Relaxed surfaces of Fe2Ga (P6222)

Miller indices refer to the conventional cell with roughly a = 4.5 Å, c = 6.5 Å. A slab's termination, or an adsorbate's site, needn't be the most stable one. Unless it was free, the lattice is the bulk crystal's, which may come from another functional.

A (0001) slab (12 Fe and 6 Ga atoms, net moment 27.7 μB), relaxed in RPBE:
18
Lattice="4.4945 0 0 -2.2472 3.8923 0 0 0 25.3062" pbc="T T F"
Ga 2.247 0 6.805
Fe -0.008 1.297 7.194
Fe 2.255 2.595 7.194
Fe 3.379 0.621 9.278
Ga 1.124 1.946 9.348
Fe -1.131 3.272 9.278
Ga -1.124 1.946 11.507
Fe 1.106 0.634 11.551
Fe 1.141 3.258 11.551
Ga 2.247 0 13.799
Fe -0.004 1.275 13.755
Fe 2.251 2.617 13.755
Fe 3.399 0.656 16.028
Ga 1.124 1.946 15.958
Fe -1.152 3.236 16.028
Fe 1.128 0.642 18.113
Fe 1.12 3.251 18.113
Ga -1.124 1.946 18.502

A (0001) slab with O added as an adsorbate (36 Fe, 18 Ga and 1 O atoms, net moment 84.2 μB), relaxed in RPBE with the first 27 atoms held:
55
Lattice="0 7.7846 0 -6.7417 3.8923 0 0 0 25.3062" pbc="T T F"
Ga -4.494 3.892 5.555
Ga 0 3.892 5.555
Ga -2.247 7.785 5.555
Fe -0.008 1.297 5.944
Fe -2.239 2.595 5.944
Fe -2.255 5.19 5.944
Fe -4.486 6.487 5.944
Fe -4.503 9.082 5.944
Fe -6.734 10.38 5.944
Fe -5.626 3.272 8.028
Fe -1.131 3.272 8.028
Fe -3.363 4.513 8.028
Fe -3.379 7.164 8.028
Fe -5.61 8.405 8.028
Fe -1.116 8.405 8.028
Ga -3.371 1.946 8.098
Ga -5.618 5.838 8.098
Ga -1.124 5.838 8.098
Ga -1.124 1.946 10.257
Fe -3.353 3.258 10.301
Fe -5.635 4.526 10.301
Fe -1.141 4.526 10.301
Ga -3.371 5.838 10.257
Fe -5.601 7.151 10.301
Fe -1.106 7.151 10.301
Fe -3.388 8.419 10.301
Ga -5.618 9.731 10.257
Fe -0.016 1.248 12.505
Fe -2.257 2.587 12.525
Ga -4.499 3.876 12.539
Ga -0.015 3.871 12.549
Fe -2.268 5.143 12.507
Fe -4.498 6.495 12.507
Fe 0 6.489 12.495
Fe -4.5 9.049 12.513
Ga -2.257 7.762 12.557
Ga -5.649 5.84 14.691
Ga -1.146 5.836 14.672
Fe -5.653 11.029 14.75
Fe -1.133 0.663 14.8
Fe -1.185 3.228 14.798
Fe -3.372 4.546 14.78
Fe -3.429 7.129 14.784
Fe -5.598 8.435 14.758
Ga -3.394 9.728 14.789
Fe -5.515 4.505 16.826
Fe -1.077 4.566 16.835
Fe -1.081 7.103 16.834
Fe -5.527 7.161 16.832
Fe -3.311 3.281 16.992
Fe -3.3 8.386 16.992
Ga -5.642 9.727 17.146
Ga -3.325 5.836 17.245
Ga -0.856 1.939 17.331
O -2.642 1.946 18.162

A (0001) slab (36 Fe and 18 Ga atoms, net moment 83.7 μB), relaxed in RPBE with the first 27 atoms held:
54
Lattice="0 7.7846 0 -6.7417 3.8923 0 0 0 25.3062" pbc="T T F"
Ga -4.494 3.892 5.555
Ga 0 3.892 5.555
Ga -2.247 7.785 5.555
Fe -0.008 1.297 5.944
Fe -2.239 2.595 5.944
Fe -2.255 5.19 5.944
Fe -4.486 6.487 5.944
Fe -4.503 9.082 5.944
Fe -6.734 10.38 5.944
Fe -5.626 3.272 8.028
Fe -1.131 3.272 8.028
Fe -3.363 4.513 8.028
Fe -3.379 7.164 8.028
Fe -5.61 8.405 8.028
Fe -1.116 8.405 8.028
Ga -3.371 1.946 8.098
Ga -5.618 5.838 8.098
Ga -1.124 5.838 8.098
Ga -1.124 1.946 10.257
Fe -3.353 3.258 10.301
Fe -5.635 4.526 10.301
Fe -1.141 4.526 10.301
Ga -3.371 5.838 10.257
Fe -5.601 7.151 10.301
Fe -1.106 7.151 10.301
Fe -3.388 8.419 10.301
Ga -5.618 9.731 10.257
Fe -0.002 1.27 12.509
Fe -2.241 2.611 12.509
Fe -2.249 5.162 12.508
Fe -4.489 6.501 12.509
Fe -4.495 9.053 12.509
Fe -6.736 10.394 12.509
Ga -4.493 3.885 12.552
Ga -6.739 7.779 12.553
Ga -2.244 7.779 12.552
Ga -5.607 5.812 14.715
Ga -1.112 5.812 14.714
Ga -3.359 9.704 14.715
Fe -1.086 0.63 14.784
Fe -1.142 3.21 14.78
Fe -3.333 4.522 14.782
Fe -3.388 7.102 14.777
Fe -5.579 8.414 14.785
Fe -5.634 10.994 14.78
Fe -3.373 3.224 16.869
Fe -5.612 4.501 16.872
Fe -1.108 4.499 16.87
Fe -5.62 7.111 16.872
Fe -1.117 7.112 16.871
Fe -3.363 8.387 16.869
Ga -1.125 1.915 17.259
Ga -3.364 5.806 17.254
Ga -5.608 9.699 17.26
